Relaxed surfaces of RbHf4N5 (R3m)

Miller indices refer to the conventional cell with roughly a = 3.2 Å, c = 43.8 Å. A slab's termination, or an adsorbate's site, needn't be the most stable one. Unless it was free, the lattice is the bulk crystal's, which may come from another functional.

A (0001) slab (8 Hf, 10 N and 2 Rb atoms), relaxed in r2SCAN with the first 10 atoms held:
20
Lattice="3.2328 0 0 0 5.5993 0 0 0 30.5502" pbc="T T F"
N 0 0 12.593
N 1.616 2.8 12.593
Hf 0 1.866 13.966
Hf 1.616 4.666 13.966
N 0 0 15.358
N 1.616 2.8 15.358
Hf 1.616 0.933 16.499
Hf 0 3.733 16.499
N 0 1.866 17.854
N 1.616 4.666 17.854
Rb 0 0.081 8.053
N 0 1.844 10.229
N 1.616 4.689 10.184
Hf 0 3.721 11.097
Hf 1.616 0.944 11.181
Hf 1.616 2.809 19.293
Hf 0 5.588 19.369
N 0 3.712 20.225
N 1.616 0.955 20.267
Rb 0 1.944 22.455

A (01-12) slab (16 Hf, 20 N and 4 Rb atoms), relaxed in r2SCAN with the first 16 atoms held:
40
Lattice="3.2328 0 0 0 14.7686 0 0 0 28.695" pbc="T T F"
Hf 1.616 10.936 12.161
Hf 0 5.53 12.413
N 0 9.387 12.905
Hf 1.616 2.66 12.988
Rb 0 14.095 13.504
Hf 1.616 7.924 13.659
N 0 3.932 14.091
N 1.616 11.65 14.134
N 0 6.675 14.441
N 1.616 1.437 14.714
Hf 0 10.582 14.938
Hf 1.616 5.176 15.191
N 1.616 9.033 15.682
Hf 0 2.306 15.766
Rb 1.616 13.741 16.282
Hf 0 7.57 16.436
Rb 0 0.204 7.617
N 1.616 12.37 8.668
N 1.616 2.155 9.254
Hf 0 11.396 9.379
Hf 0 2.926 10.232
N 1.616 9.655 10.241
Rb 1.616 14.442 10.64
Hf 0 8.423 11.012
N 0 12.003 11.372
N 1.616 4.29 11.495
N 1.616 7.067 11.681
N 0 1.776 11.959
N 1.616 3.571 16.873
N 0 11.227 16.943
N 1.616 6.309 17.216
N 0 1.184 17.58
Hf 1.616 10.045 17.568
Hf 0 4.873 17.934
N 0 8.693 18.449
Hf 1.616 2.176 18.452
Hf 1.616 7.26 19.1
N 0 3.293 19.654
N 0 6.039 20.023
Hf 1.616 4.566 20.493

A (01-15) slab (16 Hf, 20 N and 4 Rb atoms), relaxed in r2SCAN with the first 19 atoms held:
40
Lattice="3.2328 0 0 1.6164 15.3753 0 0 0 27.7145" pbc="T T F"
Rb 3.233 11.159 11.714
Hf 1.616 2.083 11.762
Hf 1.616 14.532 11.809
N 1.616 8.642 11.892
Hf 3.233 7.445 12.49
N 1.616 5.788 12.942
N 1.616 0.208 13.123
N 1.616 13.017 13.285
Hf 3.233 4.213 13.419
N 1.616 2.843 13.963
Hf 3.233 1.233 14.429
Rb 1.616 10.31 14.382
Hf 3.233 13.682 14.476
N 3.233 7.792 14.559
Hf 1.616 6.596 15.158
N 3.233 4.938 15.609
N 1.616 14.734 15.791
N 3.233 12.167 15.953
Hf 1.616 3.363 16.087
N 1.616 14.84 8.139
Rb 1.616 12.006 8.326
Hf 3.233 15.32 9.161
N 3.233 9.457 9.292
Hf 1.616 8.396 9.824
N 3.233 6.524 10.376
N 3.233 1.094 10.728
N 3.233 13.866 10.664
Hf 1.616 5.199 10.899
N 3.233 3.754 11.335
N 3.233 1.971 16.618
Hf 1.616 0.408 17.055
Hf 1.616 13.011 17.061
N 1.616 6.853 17.291
Rb 3.233 9.177 17.579
Hf 3.233 5.533 17.651
N 1.616 4.067 18.283
N 3.233 13.913 18.407
Hf 3.233 2.528 18.647
N 1.616 1.154 19.327
Hf 1.616 14.998 19.5

A (10-11) slab (16 Hf, 20 N and 4 Rb atoms), relaxed in r2SCAN with the first 18 atoms held:
40
Lattice="3.2328 0 0 -1.6164 14.6798 0 0 0 29.3385" pbc="T T F"
N 1.616 4.845 12.162
Rb 1.616 0.212 12.458
N 0 10.155 12.759
Hf 0 6.275 13.006
N 0 2.513 13.246
N 1.616 12.611 13.538
Hf 1.616 8.862 13.777
Hf 1.616 3.566 14.114
Hf 0 11.714 14.53
N 0 7.783 14.781
N 0 5.023 14.956
Rb 0 0.39 15.252
N 1.616 10.333 15.553
Hf 1.616 6.453 15.8
N 1.616 2.691 16.04
N 0 12.789 16.332
Hf 0 9.04 16.571
Hf 0 3.744 16.908
N 1.616 12.269 8.049
Rb 0 0.419 8.859
Hf 0 11.536 8.882
N 1.616 9.963 10.145
N 1.616 2.354 10.499
N 0 12.542 10.746
Hf 0 8.93 11.077
Hf 0 3.296 11.305
Hf 1.616 11.687 11.65
N 1.616 7.676 12.027
Hf 1.616 11.763 17.245
N 1.616 7.976 17.587
N 1.616 5.215 17.759
N 0 10.516 18.257
Hf 0 6.71 18.554
Rb 1.616 0.672 18.72
N 0 3.024 18.954
Hf 1.616 9.299 19.245
Hf 1.616 4.206 19.592
N 0 8.266 20.368
N 0 5.507 20.55
Hf 1.616 6.928 21.125
